Relaxed structures: Ag(111) on N-ended Ta2N(−12−11) (ε-Fe2N structure)

The metal film is strained to fit the substrate, and the learned potential PET-MAD placed it. DFT then relaxed the substrate's upper half and the film's two nearest planes, with the rest of the film rigid.

The substrate's slab alone (24 N and 48 Ta atoms), relaxed in r2SCAN+rVV10:
72
Lattice="7.2167 0 0 2.8489 14.1494 0 0 0 28.1444" pbc="T T F"
N 7.007 1.796 5.5
N 3.145 6.513 5.501
N 8.431 8.871 5.5
N 4.569 13.588 5.501
Ta 7.266 3.865 5.649
Ta 5.224 6.359 5.649
Ta 8.691 10.94 5.649
Ta 6.649 13.434 5.649
Ta 1.958 1.602 5.676
Ta 3.382 8.676 5.676
Ta 4.875 1.981 5.88
Ta 2.906 4.387 5.88
Ta 6.299 9.056 5.88
Ta 4.33 11.462 5.88
Ta 8.278 6.776 5.95
Ta 9.702 13.851 5.95
N 6.759 5.533 6.813
N 8.183 12.608 6.813
Ta 7.16 1.908 7.843
Ta 5.253 4.3 7.81
Ta 3.284 6.641 7.844
Ta 8.584 8.983 7.843
Ta 6.677 11.374 7.81
Ta 4.708 13.716 7.844
N 5.013 2.166 7.97
N 3.113 4.486 7.971
N 6.437 9.24 7.97
N 4.537 11.561 7.971
Ta 4.836 0.018 8.198
Ta 2.894 2.368 8.208
Ta 0.973 4.736 8.197
Ta 6.26 7.093 8.198
Ta 4.318 9.442 8.208
Ta 2.398 11.811 8.197
N 1.424 1.166 9.18
N 2.849 8.241 9.18
Ta 5.22 2.312 10.129
Ta 3.297 4.66 10.129
Ta 6.644 9.386 10.129
Ta 4.721 11.734 10.129
Ta 8.61 7.049 10.199
Ta 10.035 14.123 10.199
N 5.065 0.176 10.375
N 1.173 4.93 10.375
N 6.489 7.251 10.375
N 2.597 12.005 10.375
Ta 2.927 0.447 10.511
Ta 1.016 2.781 10.511
Ta 6.257 5.122 10.54
Ta 4.351 7.522 10.511
Ta 2.441 9.855 10.511
Ta 7.681 12.197 10.54
N 4.735 3.876 11.488
N 6.159 10.951 11.488
Ta 3.233 2.647 12.396
Ta 4.658 9.722 12.396
Ta 5.227 0.345 12.538
Ta 1.371 5.056 12.537
Ta 6.652 7.42 12.538
Ta 2.795 12.131 12.537
Ta 6.292 3.037 12.612
Ta 4.219 5.569 12.612
Ta 7.717 10.111 12.612
Ta 5.644 12.643 12.612
N 3.087 0.566 12.834
Ta 0.91 0.745 12.796
N 1.164 2.914 12.834
N 4.511 7.641 12.834
Ta 2.334 7.819 12.796
N 2.589 9.989 12.834
N 8.124 6.651 13.644
N 9.549 13.726 13.644

The strained film alone (60 Ag atoms), relaxed in r2SCAN+rVV10:
60
Lattice="7.2167 0 0 2.8489 14.1494 0 0 0 28.1444" pbc="T T F"
Ag 5.431 0.783 15.529
Ag 0.81 1.726 15.529
Ag 3.405 2.669 15.529
Ag 6.001 3.613 15.529
Ag 1.379 4.556 15.529
Ag 3.975 5.499 15.529
Ag 6.57 6.443 15.529
Ag 1.949 7.386 15.529
Ag 4.545 8.329 15.529
Ag 7.14 9.272 15.529
Ag 2.519 10.216 15.529
Ag 5.114 11.159 15.529
Ag 7.71 12.102 15.529
Ag 3.089 13.046 15.529
Ag 5.684 13.989 15.529
Ag 7.042 0.45 17.93
Ag 2.42 1.393 17.93
Ag 5.016 2.336 17.93
Ag 7.611 3.279 17.93
Ag 2.99 4.223 17.93
Ag 5.586 5.166 17.93
Ag 8.181 6.109 17.93
Ag 3.56 7.053 17.93
Ag 6.156 7.996 17.93
Ag 8.751 8.939 17.93
Ag 4.13 9.882 17.93
Ag 6.725 10.826 17.93
Ag 9.321 11.769 17.93
Ag 4.7 12.712 17.93
Ag 7.295 13.656 17.93
Ag 1.441 0.115 20.324
Ag 4.037 1.058 20.324
Ag 6.632 2.002 20.324
Ag 2.011 2.945 20.324
Ag 4.607 3.888 20.324
Ag 7.202 4.831 20.324
Ag 2.581 5.775 20.324
Ag 5.176 6.718 20.324
Ag 7.772 7.661 20.324
Ag 3.151 8.605 20.324
Ag 5.746 9.548 20.324
Ag 8.342 10.491 20.324
Ag 3.72 11.434 20.324
Ag 6.316 12.378 20.324
Ag 8.911 13.321 20.324
Ag 5.577 0.744 22.677
Ag 0.956 1.687 22.677
Ag 3.551 2.63 22.677
Ag 6.147 3.574 22.677
Ag 1.526 4.517 22.677
Ag 4.121 5.46 22.677
Ag 6.717 6.404 22.677
Ag 2.096 7.347 22.677
Ag 4.691 8.29 22.677
Ag 7.287 9.233 22.677
Ag 2.665 10.177 22.677
Ag 5.261 11.12 22.677
Ag 7.856 12.063 22.677
Ag 3.235 13.007 22.677
Ag 5.831 13.95 22.677
